Relaxed structures from a DFT study of the reaction MoO2Cl2 → MoO2Cl* + Cl* (dissociative adsorption) on W(110), with half a layer of O in threefold hollows (2×1)

They can include metastable forms and reference structures, such as a clean host or a free molecule. Learned potentials proposed many of the starting structures, and made any amorphous part.

A slab (Cl2MoO10W64), relaxed in r2SCAN+rVV10 with the first 32 atoms held:
77
Lattice="10.9511 0 0 -3.6504 10.3248 0 0 0 27.5" pbc="T T F"
W 0.913 1.291 6
W 3.65 1.291 6
W 6.388 1.291 6
W 9.126 1.291 6
W 0 3.872 6
W 2.738 3.872 6
W 5.475 3.872 6
W 8.213 3.872 6
W -0.913 6.453 6
W 1.825 6.453 6
W 4.563 6.453 6
W 7.301 6.453 6
W -1.825 9.034 6
W 0.913 9.034 6
W 3.65 9.034 6
W 6.388 9.034 6
W 0 0 8.235
W 2.738 0 8.235
W 5.476 0 8.235
W 8.213 0 8.235
W -0.913 2.581 8.235
W 1.825 2.581 8.235
W 4.563 2.581 8.235
W 7.301 2.581 8.235
W -1.825 5.162 8.235
W 0.913 5.162 8.235
W 3.65 5.162 8.235
W 6.388 5.162 8.235
W -2.738 7.744 8.235
W 0 7.744 8.235
W 2.738 7.744 8.235
W 5.475 7.744 8.235
W 3.64 1.305 10.44
W 2.719 3.879 10.444
W 0.897 9.046 10.447
W 0.891 1.305 10.506
W 6.379 1.289 10.482
W 9.104 1.301 10.47
W -0.019 3.889 10.52
W 5.472 3.87 10.48
W 8.218 3.882 10.505
W -0.926 6.471 10.525
W 1.808 6.468 10.453
W 4.543 6.457 10.479
W 7.289 6.451 10.471
W 3.643 9.04 10.495
W 6.377 9.047 10.474
W -1.819 9.055 10.477
W 5.383 0.091 12.636
W 4.469 2.671 12.632
W 3.549 5.267 12.635
W 10.845 0.128 12.685
W 1.865 2.558 12.691
W 7.305 2.575 12.743
W 9.987 2.596 12.728
W 0.924 5.134 12.7
W 6.314 5.123 12.669
W 0.013 7.704 12.702
W 2.654 7.839 12.661
W 5.471 7.754 12.72
W 8.137 7.784 12.665
W -0.899 10.284 12.678
W 4.554 10.311 12.716
W 8.943 5.295 12.913
O 1.367 0.906 13.848
O 5.842 3.47 13.842
O -1.326 8.688 13.848
O 6.794 0.873 13.863
O 0.533 3.487 13.861
O -0.347 6.083 13.92
O 4.974 6.074 13.871
O 4.05 8.679 13.864
O 6.877 8.225 14.279
Cl 8.787 3.311 14.72
Mo 7.585 6.569 15.097
O -2.005 6.948 15.959
Cl 6.401 5.131 16.402

A slab (Cl2MoO10W64), relaxed in r2SCAN+rVV10 with the first 32 atoms held:
77
Lattice="10.9511 0 0 -3.6504 10.3248 0 0 0 27.5" pbc="T T F"
W 0.913 1.291 6
W 3.65 1.291 6
W 6.388 1.291 6
W 9.126 1.291 6
W 0 3.872 6
W 2.738 3.872 6
W 5.475 3.872 6
W 8.213 3.872 6
W -0.913 6.453 6
W 1.825 6.453 6
W 4.563 6.453 6
W 7.301 6.453 6
W -1.825 9.034 6
W 0.913 9.034 6
W 3.65 9.034 6
W 6.388 9.034 6
W 0 0 8.235
W 2.738 0 8.235
W 5.476 0 8.235
W 8.213 0 8.235
W -0.913 2.581 8.235
W 1.825 2.581 8.235
W 4.563 2.581 8.235
W 7.301 2.581 8.235
W -1.825 5.162 8.235
W 0.913 5.162 8.235
W 3.65 5.162 8.235
W 6.388 5.162 8.235
W -2.738 7.744 8.235
W 0 7.744 8.235
W 2.738 7.744 8.235
W 5.475 7.744 8.235
W 7.277 6.467 10.449
W 0.91 1.288 10.498
W 3.634 1.292 10.49
W 6.392 1.308 10.509
W 9.121 1.299 10.454
W -0.009 3.877 10.478
W 2.726 3.884 10.484
W 5.474 3.898 10.486
W 8.205 3.887 10.452
W -0.92 6.459 10.487
W 1.815 6.465 10.455
W 4.547 6.473 10.502
W -1.842 9.029 10.473
W 0.9 9.055 10.485
W 3.633 9.057 10.512
W 6.368 9.053 10.456
W 9.99 2.66 12.647
W 8.1 7.829 12.628
W 10.877 0.111 12.667
W 7.34 2.552 12.696
W 4.552 2.669 12.666
W 6.393 5.146 12.686
W 0.883 5.159 12.672
W 9.013 5.238 12.655
W 3.509 5.257 12.724
W -0.008 7.684 12.694
W 5.48 7.712 12.714
W 2.642 7.8 12.67
W -0.915 10.255 12.734
W 4.584 10.304 12.718
W 5.378 0.073 12.809
W 1.876 2.552 12.808
O 0.436 3.538 13.843
O 6.012 3.528 13.844
O -0.52 6.059 13.84
O -1.436 8.553 13.846
O 6.903 0.91 13.909
O 5.021 6.096 13.868
O 4.05 8.644 13.854
O 1.375 0.825 14.009
O 3.295 3.612 14.043
O 4.039 0.09 14.402
Mo 3.194 1.733 14.936
Cl 4.98 2.259 16.26
Cl 1.715 2.411 16.545

A slab (Cl2MoO10W64), relaxed in r2SCAN+rVV10 with the first 32 atoms held:
77
Lattice="10.9511 0 0 -3.6504 10.3248 0 0 0 27.5" pbc="T T F"
W 0.913 1.291 6
W 3.65 1.291 6
W 6.388 1.291 6
W 9.126 1.291 6
W 0 3.872 6
W 2.738 3.872 6
W 5.475 3.872 6
W 8.213 3.872 6
W -0.913 6.453 6
W 1.825 6.453 6
W 4.563 6.453 6
W 7.301 6.453 6
W -1.825 9.034 6
W 0.913 9.034 6
W 3.65 9.034 6
W 6.388 9.034 6
W 0 0 8.235
W 2.738 0 8.235
W 5.476 0 8.235
W 8.213 0 8.235
W -0.913 2.581 8.235
W 1.825 2.581 8.235
W 4.563 2.581 8.235
W 7.301 2.581 8.235
W -1.825 5.162 8.235
W 0.913 5.162 8.235
W 3.65 5.162 8.235
W 6.388 5.162 8.235
W -2.738 7.744 8.235
W 0 7.744 8.235
W 2.738 7.744 8.235
W 5.475 7.744 8.235
W 0.91 1.292 10.491
W 3.635 1.28 10.463
W 6.385 1.309 10.502
W 9.113 1.305 10.455
W -0.009 3.878 10.492
W 2.726 3.885 10.477
W 5.468 3.897 10.497
W 8.198 3.892 10.452
W -0.925 6.464 10.494
W 1.807 6.464 10.457
W 4.548 6.472 10.499
W 7.28 6.47 10.458
W -1.837 9.038 10.501
W 6.369 9.046 10.45
W 0.901 9.05 10.479
W 3.631 9.056 10.511
W 10.857 0.097 12.646
W 4.497 2.596 12.633
W 1.82 2.571 12.729
W 7.322 2.55 12.705
W 9.955 2.685 12.65
W 6.377 5.131 12.706
W 0.873 5.171 12.69
W 9.003 5.24 12.663
W 3.498 5.256 12.712
W -0.005 7.721 12.709
W 5.473 7.7 12.711
W 2.639 7.784 12.669
W 8.095 7.831 12.663
W -0.909 10.311 12.744
W 4.59 10.298 12.706
W 5.384 0.067 12.762
O -0.53 6.082 13.849
O 4.052 8.644 13.848
O 1.325 0.898 13.875
O 6.931 0.928 13.89
O 0.427 3.529 13.855
O 5.928 3.485 13.898
O 5.02 6.082 13.885
O -1.436 8.616 13.855
O 3.371 3.633 14.058
Cl 4.294 0.19 15.072
Mo 4.475 2.572 15.457
O 5.843 2.599 16.404
Cl 2.652 2.414 16.812

A slab (Cl2MoO10W64, net moment 1 μB), relaxed in r2SCAN+rVV10 with the first 32 atoms held:
77
Lattice="10.9511 0 0 -3.6504 10.3248 0 0 0 27.5" pbc="T T F"
W 0.913 1.291 6
W 3.65 1.291 6
W 6.388 1.291 6
W 9.126 1.291 6
W 0 3.872 6
W 2.738 3.872 6
W 5.475 3.872 6
W 8.213 3.872 6
W -0.913 6.453 6
W 1.825 6.453 6
W 4.563 6.453 6
W 7.301 6.453 6
W -1.825 9.034 6
W 0.913 9.034 6
W 3.65 9.034 6
W 6.388 9.034 6
W 0 0 8.235
W 2.738 0 8.235
W 5.476 0 8.235
W 8.213 0 8.235
W -0.913 2.581 8.235
W 1.825 2.581 8.235
W 4.563 2.581 8.235
W 7.301 2.581 8.235
W -1.825 5.162 8.235
W 0.913 5.162 8.235
W 3.65 5.162 8.235
W 6.388 5.162 8.235
W -2.738 7.744 8.235
W 0 7.744 8.235
W 2.738 7.744 8.235
W 5.475 7.744 8.235
W 8.203 3.894 10.443
W 0.901 1.292 10.48
W 3.639 1.284 10.463
W 6.386 1.306 10.503
W 9.112 1.301 10.45
W -0.006 3.877 10.493
W 2.726 3.886 10.48
W 5.476 3.905 10.483
W -0.921 6.466 10.496
W 1.808 6.459 10.464
W 4.542 6.469 10.512
W 7.28 6.478 10.457
W -1.836 9.04 10.497
W 6.363 9.041 10.451
W 0.908 9.055 10.488
W 3.628 9.053 10.516
W 10.839 0.091 12.636
W 4.499 2.596 12.631
W 9.963 2.678 12.646
W 1.812 2.569 12.723
W 7.331 2.557 12.683
W 6.382 5.129 12.691
W 0.883 5.162 12.703
W 3.505 5.24 12.733
W 9.01 5.242 12.654
W 0.002 7.72 12.708
W 5.472 7.7 12.72
W 2.64 7.781 12.669
W 8.091 7.825 12.665
W -0.939 10.29 12.7
W 4.58 10.295 12.708
W 5.348 0.128 12.848
O -0.532 6.079 13.848
O -1.43 8.632 13.842
O 1.338 0.876 13.855
O 6.978 0.968 13.909
O 0.414 3.522 13.86
O 5.993 3.499 13.855
O 5.004 6.07 13.88
O 4.037 8.636 13.855
O 3.324 3.448 14.089
Cl 1.048 10.147 15.316
Mo 4.287 2.186 15.433
O 5.41 2.828 16.468
Cl 2.369 1.907 16.631

A slab (Cl2MoO10W64), relaxed in r2SCAN+rVV10 with the first 32 atoms held:
77
Lattice="10.9511 0 0 -3.6504 10.3248 0 0 0 27.5" pbc="T T F"
W 0.913 1.291 6
W 3.65 1.291 6
W 6.388 1.291 6
W 9.126 1.291 6
W 0 3.872 6
W 2.738 3.872 6
W 5.476 3.872 6
W 8.213 3.872 6
W -0.913 6.453 6
W 1.825 6.453 6
W 4.563 6.453 6
W 7.301 6.453 6
W -1.825 9.034 6
W 0.913 9.034 6
W 3.65 9.034 6
W 6.388 9.034 6
W 0 0 8.235
W 2.738 0 8.235
W 5.476 0 8.235
W 8.213 0 8.235
W -0.913 2.581 8.235
W 1.825 2.581 8.235
W 4.563 2.581 8.235
W 7.301 2.581 8.235
W -1.825 5.162 8.235
W 0.913 5.162 8.235
W 3.65 5.162 8.235
W 6.388 5.162 8.235
W -2.738 7.744 8.235
W 0 7.744 8.235
W 2.738 7.744 8.235
W 5.476 7.744 8.235
W 1.802 6.451 10.449
W 0.899 1.303 10.499
W 3.633 1.302 10.462
W 6.376 1.308 10.5
W 9.108 1.312 10.461
W -0.011 3.88 10.501
W 2.725 3.883 10.468
W 5.465 3.882 10.508
W 8.193 3.885 10.458
W -0.925 6.459 10.488
W 4.554 6.464 10.5
W 7.286 6.465 10.458
W -1.836 9.043 10.494
W 0.9 9.048 10.481
W 6.37 9.046 10.455
W 3.646 9.058 10.498
W 2.658 7.755 12.641
W 2.695 0.011 12.697
W 5.316 0.1 12.711
W 10.834 0.081 12.67
W 7.305 2.536 12.72
W 1.837 2.574 12.721
W 4.468 2.63 12.674
W 9.928 2.678 12.672
W 0.917 5.142 12.71
W 6.414 5.134 12.717
W 3.561 5.276 12.686
W 9.033 5.259 12.652
W -0.012 7.73 12.727
W 5.502 7.716 12.71
W 8.125 7.847 12.656
W 4.559 10.295 12.699
O 5.882 3.488 13.847
O 1.289 0.933 13.856
O 6.847 0.911 13.882
O 0.409 3.495 13.851
O -0.464 6.058 13.872
O 5.025 6.065 13.872
O 4.124 8.645 13.931
O -1.403 8.69 13.857
O 1.515 8.732 14.026
Mo 2.865 8.077 15.501
O 2.66 6.49 15.932
Cl 4.687 8.732 16.729
Cl 1.44 9.247 16.843

A slab (Cl2MoO10W64), relaxed in r2SCAN+rVV10 with the first 32 atoms held:
77
Lattice="10.9511 0 0 -3.6504 10.3248 0 0 0 27.5" pbc="T T F"
W 0.913 1.291 6
W 3.65 1.291 6
W 6.388 1.291 6
W 9.126 1.291 6
W 0 3.872 6
W 2.738 3.872 6
W 5.475 3.872 6
W 8.213 3.872 6
W -0.913 6.453 6
W 1.825 6.453 6
W 4.563 6.453 6
W 7.301 6.453 6
W -1.825 9.034 6
W 0.913 9.034 6
W 3.65 9.034 6
W 6.388 9.034 6
W 0 0 8.235
W 2.738 0 8.235
W 5.476 0 8.235
W 8.213 0 8.235
W -0.913 2.581 8.235
W 1.825 2.581 8.235
W 4.563 2.581 8.235
W 7.301 2.581 8.235
W -1.825 5.162 8.235
W 0.913 5.162 8.235
W 3.65 5.162 8.235
W 6.388 5.162 8.235
W -2.738 7.744 8.235
W 0 7.744 8.235
W 2.738 7.744 8.235
W 5.475 7.744 8.235
W 7.297 6.478 10.448
W 0.883 1.28 10.479
W 3.637 1.309 10.476
W 6.368 1.31 10.506
W 9.109 1.304 10.492
W -0.011 3.867 10.48
W 2.733 3.873 10.472
W 5.479 3.887 10.506
W 8.207 3.881 10.455
W -0.917 6.455 10.483
W 1.817 6.465 10.474
W 4.565 6.484 10.482
W -1.845 9.044 10.494
W 0.9 9.039 10.455
W 3.628 9.042 10.493
W 6.359 9.051 10.469
W 1.765 2.504 12.645
W 3.639 5.231 12.639
W 9.082 5.242 12.644
W 10.85 0.027 12.693
W 5.368 0.064 12.656
W 7.283 2.59 12.693
W 9.915 2.736 12.716
W 6.432 5.166 12.688
W -0.037 7.744 12.675
W 5.461 7.73 12.699
W 2.593 7.821 12.743
W 8.096 7.846 12.669
W -0.904 10.305 12.691
W 4.506 10.285 12.74
W 0.944 5.148 12.752
W 4.429 2.678 12.907
O -1.42 8.649 13.848
O 1.404 0.877 13.85
O 6.73 0.928 13.854
O 6.046 3.579 13.905
O -0.467 6.114 13.852
O 5.073 6.092 13.855
O 4.082 8.64 13.904
O 0.531 3.472 14.013
O 2.371 6.097 14.028
Cl 9.623 0.918 14.642
Mo 2.465 4.014 14.725
O 3.814 2.824 14.872
Cl 1.607 4.618 16.764

A slab (Cl2MoO10W64), relaxed in r2SCAN+rVV10 with the first 32 atoms held:
77
Lattice="10.9511 0 0 -3.6504 10.3248 0 0 0 27.5" pbc="T T F"
W 0.913 1.291 6
W 3.65 1.291 6
W 6.388 1.291 6
W 9.126 1.291 6
W 0 3.872 6
W 2.738 3.872 6
W 5.475 3.872 6
W 8.213 3.872 6
W -0.913 6.453 6
W 1.825 6.453 6
W 4.563 6.453 6
W 7.301 6.453 6
W -1.825 9.034 6
W 0.913 9.034 6
W 3.65 9.034 6
W 6.388 9.034 6
W 0 0 8.235
W 2.738 0 8.235
W 5.476 0 8.235
W 8.213 0 8.235
W -0.913 2.581 8.235
W 1.825 2.581 8.235
W 4.563 2.581 8.235
W 7.301 2.581 8.235
W -1.825 5.162 8.235
W 0.913 5.162 8.235
W 3.65 5.162 8.235
W 6.388 5.162 8.235
W -2.738 7.744 8.235
W 0 7.744 8.235
W 2.738 7.744 8.235
W 5.475 7.744 8.235
W 7.285 6.462 10.439
W 6.365 9.036 10.439
W 0.902 1.289 10.5
W 3.631 1.282 10.478
W 6.374 1.309 10.492
W 9.108 1.304 10.462
W -0.002 3.875 10.515
W 2.73 3.875 10.465
W 5.491 3.9 10.461
W 8.215 3.888 10.476
W -0.917 6.462 10.5
W 1.805 6.469 10.457
W 4.547 6.466 10.497
W -1.836 9.03 10.491
W 0.887 9.051 10.471
W 3.631 9.05 10.503
W 10.836 0.081 12.627
W 4.496 2.66 12.648
W 3.55 5.282 12.641
W 8.103 7.782 12.631
W 5.397 0.095 12.736
W 1.87 2.564 12.748
W 7.296 2.583 12.713
W 10.007 2.618 12.714
W 0.937 5.137 12.71
W 6.357 5.147 12.68
W 9.002 5.259 12.691
W 0.015 7.707 12.717
W 5.488 7.73 12.705
W 2.644 7.854 12.678
W 4.571 10.311 12.714
W -0.913 10.252 12.831
O 1.224 0.891 13.843
O 4.967 6.093 13.841
O 6.916 0.931 13.93
O 0.517 3.519 13.873
O 5.938 3.54 13.878
O -0.443 6.081 13.856
O -1.488 8.511 13.858
O 4.077 8.656 13.862
O 3.332 2.819 14.351
Cl 8.762 3.463 14.66
Mo 4.422 1.298 14.964
O 3.2 0.113 15.083
Cl 5.704 1.533 16.821

A slab (Cl2MoO10W64), relaxed in r2SCAN+rVV10 with the first 32 atoms held:
77
Lattice="10.9511 0 0 -3.6504 10.3248 0 0 0 27.5" pbc="T T F"
W 0.913 1.291 6
W 3.65 1.291 6
W 6.388 1.291 6
W 9.126 1.291 6
W 0 3.872 6
W 2.738 3.872 6
W 5.475 3.872 6
W 8.213 3.872 6
W -0.913 6.453 6
W 1.825 6.453 6
W 4.563 6.453 6
W 7.301 6.453 6
W -1.825 9.034 6
W 0.913 9.034 6
W 3.65 9.034 6
W 6.388 9.034 6
W 0 0 8.235
W 2.738 0 8.235
W 5.476 0 8.235
W 8.213 0 8.235
W -0.913 2.581 8.235
W 1.825 2.581 8.235
W 4.563 2.581 8.235
W 7.301 2.581 8.235
W -1.825 5.162 8.235
W 0.913 5.162 8.235
W 3.65 5.162 8.235
W 6.388 5.162 8.235
W -2.738 7.744 8.235
W 0 7.744 8.235
W 2.738 7.744 8.235
W 5.475 7.744 8.235
W 0.898 9.036 10.443
W 0.878 1.275 10.464
W 3.631 1.302 10.466
W 6.366 1.31 10.499
W 9.108 1.307 10.481
W -0.002 3.877 10.499
W 2.749 3.886 10.486
W 5.452 3.899 10.533
W 8.2 3.881 10.455
W -0.913 6.459 10.487
W 1.83 6.454 10.458
W 4.566 6.471 10.494
W 7.294 6.477 10.45
W -1.84 9.04 10.494
W 3.636 9.039 10.481
W 6.363 9.053 10.453
W 5.38 0.08 12.645
W 1.782 2.522 12.636
W 9.04 5.223 12.649
W 2.664 7.837 12.64
W 10.879 0.035 12.678
W 7.267 2.588 12.695
W 9.884 2.683 12.721
W 0.892 5.142 12.675
W 6.42 5.168 12.689
W 0.034 7.697 12.701
W 5.49 7.74 12.686
W 8.129 7.845 12.656
W -0.89 10.284 12.682
W 4.54 10.32 12.729
W 4.429 2.58 12.848
W 3.525 5.253 12.854
O -1.373 8.623 13.838
O 1.423 0.844 13.852
O 6.754 0.929 13.855
O 0.5 3.508 13.948
O 5.989 3.581 13.872
O -0.489 6.065 13.851
O 5.149 6.168 13.872
O 4.078 8.631 13.861
Cl 9.653 0.917 14.654
O 3.071 5.203 14.847
O 3.93 2.496 14.911
Mo 2.464 3.489 14.945
Cl 1.275 3.102 16.853

A slab (Cl2MoO10W64), relaxed in r2SCAN+rVV10 with the first 32 atoms held:
77
Lattice="10.9511 0 0 -3.6504 10.3248 0 0 0 27.5" pbc="T T F"
W 0.913 1.291 6
W 3.65 1.291 6
W 6.388 1.291 6
W 9.126 1.291 6
W 0 3.872 6
W 2.738 3.872 6
W 5.476 3.872 6
W 8.213 3.872 6
W -0.913 6.453 6
W 1.825 6.453 6
W 4.563 6.453 6
W 7.301 6.453 6
W -1.825 9.034 6
W 0.913 9.034 6
W 3.65 9.034 6
W 6.388 9.034 6
W 0 0 8.235
W 2.738 0 8.235
W 5.476 0 8.235
W 8.213 0 8.235
W -0.913 2.581 8.235
W 1.825 2.581 8.235
W 4.563 2.581 8.235
W 7.301 2.581 8.235
W -1.825 5.162 8.235
W 0.913 5.162 8.235
W 3.65 5.162 8.235
W 6.388 5.162 8.235
W -2.738 7.744 8.235
W 0 7.744 8.235
W 2.738 7.744 8.235
W 5.476 7.744 8.235
W 0.897 1.297 10.484
W 3.644 1.3 10.467
W 6.39 1.316 10.47
W 9.118 1.316 10.459
W -0.016 3.878 10.507
W 2.722 3.882 10.453
W 5.459 3.887 10.508
W 8.194 3.89 10.49
W -0.933 6.442 10.463
W 1.811 6.476 10.481
W 4.539 6.476 10.514
W 7.281 6.463 10.467
W -1.836 9.025 10.476
W 0.906 9.037 10.466
W 6.378 9.044 10.452
W 3.653 9.051 10.506
W 5.468 0.083 12.633
W 10.905 0.098 12.642
W -0.063 7.654 12.645
W 1.802 2.574 12.664
W 7.262 2.564 12.722
W 9.952 2.621 12.712
W 4.413 2.653 12.73
W 0.91 5.136 12.698
W 3.534 5.221 12.656
W 6.343 5.151 12.714
W 8.975 5.266 12.703
W 5.497 7.733 12.71
W 8.117 7.848 12.672
W -0.882 10.287 12.74
W 4.595 10.32 12.688
W 2.607 7.852 12.898
O 1.378 0.935 13.848
O 0.486 3.494 13.85
O 6.896 0.901 13.882
O 5.855 3.525 13.873
O -0.468 6.053 13.865
O 4.934 6.081 13.855
O 4.238 8.728 13.902
O 4.198 0.907 14.037
O -1.324 8.6 14.003
Cl 8.717 3.498 14.657
Mo 0.618 9.162 14.719
O 1.986 7.994 14.865
Cl -0.269 9.748 16.752

A slab (O8W64), relaxed in r2SCAN+rVV10 with the first 32 atoms held:
72
Lattice="10.9511 0 0 -3.6504 10.3248 0 0 0 22.5" pbc="T T F"
W 0.913 1.291 6
W 3.65 1.291 6
W 6.388 1.291 6
W 9.126 1.291 6
W 0 3.872 6
W 2.738 3.872 6
W 5.475 3.872 6
W 8.213 3.872 6
W -0.913 6.453 6
W 1.825 6.453 6
W 4.563 6.453 6
W 7.301 6.453 6
W -1.825 9.034 6
W 0.913 9.034 6
W 3.65 9.034 6
W 6.388 9.034 6
W 0 0 8.235
W 2.738 0 8.235
W 5.476 0 8.235
W 8.213 0 8.235
W -0.913 2.581 8.235
W 1.825 2.581 8.235
W 4.563 2.581 8.235
W 7.301 2.581 8.235
W -1.825 5.162 8.235
W 0.913 5.162 8.235
W 3.65 5.162 8.235
W 6.388 5.162 8.235
W -2.738 7.744 8.235
W 0 7.744 8.235
W 2.738 7.744 8.235
W 5.475 7.744 8.235
W 0.902 1.3 10.499
W 3.632 1.302 10.461
W 6.378 1.3 10.5
W 9.107 1.302 10.461
W -0.009 3.882 10.499
W 2.72 3.883 10.462
W 5.466 3.882 10.499
W 8.195 3.883 10.461
W -0.923 6.463 10.5
W 1.806 6.465 10.462
W 4.553 6.463 10.5
W 7.282 6.465 10.462
W -1.834 9.044 10.499
W 0.895 9.045 10.461
W 3.641 9.044 10.5
W 6.37 9.046 10.461
W 5.377 0.085 12.664
W 10.852 0.085 12.662
W 1.839 2.558 12.715
W 7.315 2.558 12.716
W 4.463 2.665 12.662
W 9.939 2.666 12.662
W 0.928 5.139 12.718
W 6.403 5.139 12.718
W 3.551 5.247 12.664
W 9.028 5.247 12.664
W 0.015 7.721 12.717
W 5.491 7.72 12.716
W 2.639 7.828 12.664
W 8.114 7.827 12.663
W -0.897 10.301 12.718
W 4.579 10.302 12.718
O 1.333 0.91 13.855
O 6.809 0.91 13.856
O 0.42 3.491 13.854
O 5.895 3.49 13.855
O -0.49 6.074 13.856
O 4.984 6.074 13.855
O -1.405 8.653 13.857
O 4.072 8.653 13.857

A slab (Cl2MoO10W64), relaxed in r2SCAN+rVV10 with the first 32 atoms held:
77
Lattice="10.9511 0 0 -3.6504 10.3248 0 0 0 22.5" pbc="T T F"
W 0.913 1.291 6
W 3.65 1.291 6
W 6.388 1.291 6
W 9.126 1.291 6
W 0 3.872 6
W 2.738 3.872 6
W 5.475 3.872 6
W 8.213 3.872 6
W -0.913 6.453 6
W 1.825 6.453 6
W 4.563 6.453 6
W 7.301 6.453 6
W -1.825 9.034 6
W 0.913 9.034 6
W 3.65 9.034 6
W 6.388 9.034 6
W 0 0 8.235
W 2.738 0 8.235
W 5.476 0 8.235
W 8.213 0 8.235
W -0.913 2.581 8.235
W 1.825 2.581 8.235
W 4.563 2.581 8.235
W 7.301 2.581 8.235
W -1.825 5.162 8.235
W 0.913 5.162 8.235
W 3.65 5.162 8.235
W 6.388 5.162 8.235
W -2.738 7.744 8.235
W 0 7.744 8.235
W 2.738 7.744 8.235
W 5.475 7.744 8.235
W 3.64 1.305 10.44
W 2.719 3.879 10.443
W 0.897 9.046 10.447
W 0.892 1.305 10.506
W 6.378 1.29 10.482
W 9.104 1.301 10.471
W -0.02 3.889 10.521
W 5.472 3.87 10.48
W 8.218 3.882 10.506
W -0.926 6.471 10.525
W 1.808 6.468 10.453
W 4.544 6.458 10.479
W 7.289 6.451 10.471
W 3.643 9.04 10.495
W 6.377 9.047 10.474
W -1.82 9.055 10.477
W 5.382 0.092 12.636
W 4.469 2.672 12.633
W 3.548 5.267 12.634
W 10.844 0.127 12.686
W 1.865 2.557 12.691
W 7.304 2.575 12.743
W 9.987 2.595 12.728
W 0.924 5.134 12.7
W 6.314 5.124 12.67
W 0.013 7.704 12.702
W 2.654 7.839 12.661
W 5.469 7.754 12.719
W 8.137 7.783 12.664
W -0.899 10.285 12.678
W 4.554 10.312 12.716
W 8.944 5.297 12.914
O 1.367 0.906 13.848
O 5.841 3.471 13.842
O -1.326 8.688 13.848
O 6.794 0.873 13.863
O 0.532 3.486 13.861
O -0.346 6.083 13.921
O 4.974 6.075 13.87
O 4.049 8.679 13.864
O 6.878 8.23 14.276
Cl 8.787 3.309 14.72
Mo 7.59 6.577 15.1
O -2 6.956 15.963
Cl 6.405 5.136 16.4

A slab (Cl2MoO10W64), relaxed in r2SCAN+rVV10 with the first 32 atoms held:
77
Lattice="10.9511 0 0 -3.6504 10.3248 0 0 0 22.5" pbc="T T F"
W 0.913 1.291 6
W 3.65 1.291 6
W 6.388 1.291 6
W 9.126 1.291 6
W 0 3.872 6
W 2.738 3.872 6
W 5.475 3.872 6
W 8.213 3.872 6
W -0.913 6.453 6
W 1.825 6.453 6
W 4.563 6.453 6
W 7.301 6.453 6
W -1.825 9.034 6
W 0.913 9.034 6
W 3.65 9.034 6
W 6.388 9.034 6
W 0 0 8.235
W 2.738 0 8.235
W 5.476 0 8.235
W 8.213 0 8.235
W -0.913 2.581 8.235
W 1.825 2.581 8.235
W 4.563 2.581 8.235
W 7.301 2.581 8.235
W -1.825 5.162 8.235
W 0.913 5.162 8.235
W 3.65 5.162 8.235
W 6.388 5.162 8.235
W -2.738 7.744 8.235
W 0 7.744 8.235
W 2.738 7.744 8.235
W 5.475 7.744 8.235
W 7.277 6.467 10.449
W 0.91 1.288 10.498
W 3.634 1.292 10.49
W 6.392 1.308 10.509
W 9.121 1.299 10.454
W -0.009 3.877 10.478
W 2.726 3.884 10.484
W 5.474 3.898 10.486
W 8.205 3.887 10.452
W -0.92 6.459 10.487
W 1.815 6.465 10.455
W 4.547 6.473 10.502
W -1.842 9.029 10.473
W 0.9 9.055 10.485
W 3.633 9.057 10.512
W 6.368 9.053 10.456
W 9.99 2.66 12.647
W 8.1 7.829 12.628
W 10.877 0.111 12.667
W 7.34 2.552 12.696
W 4.552 2.669 12.666
W 6.393 5.146 12.686
W 0.883 5.159 12.672
W 9.013 5.238 12.655
W 3.509 5.257 12.724
W -0.008 7.684 12.694
W 5.48 7.712 12.714
W 2.642 7.8 12.67
W -0.915 10.255 12.734
W 4.584 10.304 12.718
W 5.378 0.074 12.809
W 1.876 2.552 12.808
O 0.436 3.538 13.843
O 6.012 3.528 13.844
O -0.52 6.059 13.84
O -1.436 8.553 13.846
O 6.903 0.91 13.909
O 5.021 6.096 13.868
O 4.05 8.644 13.854
O 1.375 0.825 14.009
O 3.295 3.612 14.043
O 4.039 0.09 14.402
Mo 3.194 1.733 14.936
Cl 4.98 2.259 16.259
Cl 1.715 2.411 16.545

A slab (Cl2MoO10W64), relaxed in r2SCAN+rVV10 with the first 32 atoms held:
77
Lattice="10.9511 0 0 -3.6504 10.3248 0 0 0 22.5" pbc="T T F"
W 0.913 1.291 6
W 3.65 1.291 6
W 6.388 1.291 6
W 9.126 1.291 6
W 0 3.872 6
W 2.738 3.872 6
W 5.475 3.872 6
W 8.213 3.872 6
W -0.913 6.453 6
W 1.825 6.453 6
W 4.563 6.453 6
W 7.301 6.453 6
W -1.825 9.034 6
W 0.913 9.034 6
W 3.65 9.034 6
W 6.388 9.034 6
W 0 0 8.235
W 2.738 0 8.235
W 5.476 0 8.235
W 8.213 0 8.235
W -0.913 2.581 8.235
W 1.825 2.581 8.235
W 4.563 2.581 8.235
W 7.301 2.581 8.235
W -1.825 5.162 8.235
W 0.913 5.162 8.235
W 3.65 5.162 8.235
W 6.388 5.162 8.235
W -2.738 7.744 8.235
W 0 7.744 8.235
W 2.738 7.744 8.235
W 5.475 7.744 8.235
W 0.91 1.292 10.491
W 3.635 1.28 10.463
W 6.385 1.309 10.502
W 9.113 1.305 10.455
W -0.009 3.878 10.492
W 2.726 3.885 10.477
W 5.468 3.897 10.497
W 8.198 3.892 10.452
W -0.925 6.464 10.494
W 1.807 6.464 10.457
W 4.548 6.472 10.499
W 7.28 6.47 10.458
W -1.837 9.038 10.501
W 6.369 9.046 10.45
W 0.901 9.05 10.479
W 3.631 9.056 10.511
W 10.857 0.097 12.646
W 4.497 2.596 12.633
W 1.82 2.571 12.729
W 7.322 2.55 12.705
W 9.955 2.685 12.65
W 6.377 5.131 12.706
W 0.873 5.171 12.69
W 9.003 5.24 12.663
W 3.498 5.256 12.712
W -0.005 7.721 12.709
W 5.473 7.7 12.711
W 2.639 7.784 12.669
W 8.095 7.831 12.663
W -0.909 10.311 12.744
W 4.59 10.298 12.706
W 5.384 0.067 12.762
O -0.53 6.082 13.849
O 4.052 8.644 13.848
O 1.325 0.898 13.875
O 6.931 0.928 13.89
O 0.427 3.529 13.855
O 5.928 3.485 13.898
O 5.02 6.082 13.885
O -1.436 8.616 13.855
O 3.371 3.633 14.058
Cl 4.294 0.19 15.072
Mo 4.476 2.572 15.457
O 5.843 2.599 16.404
Cl 2.653 2.414 16.813
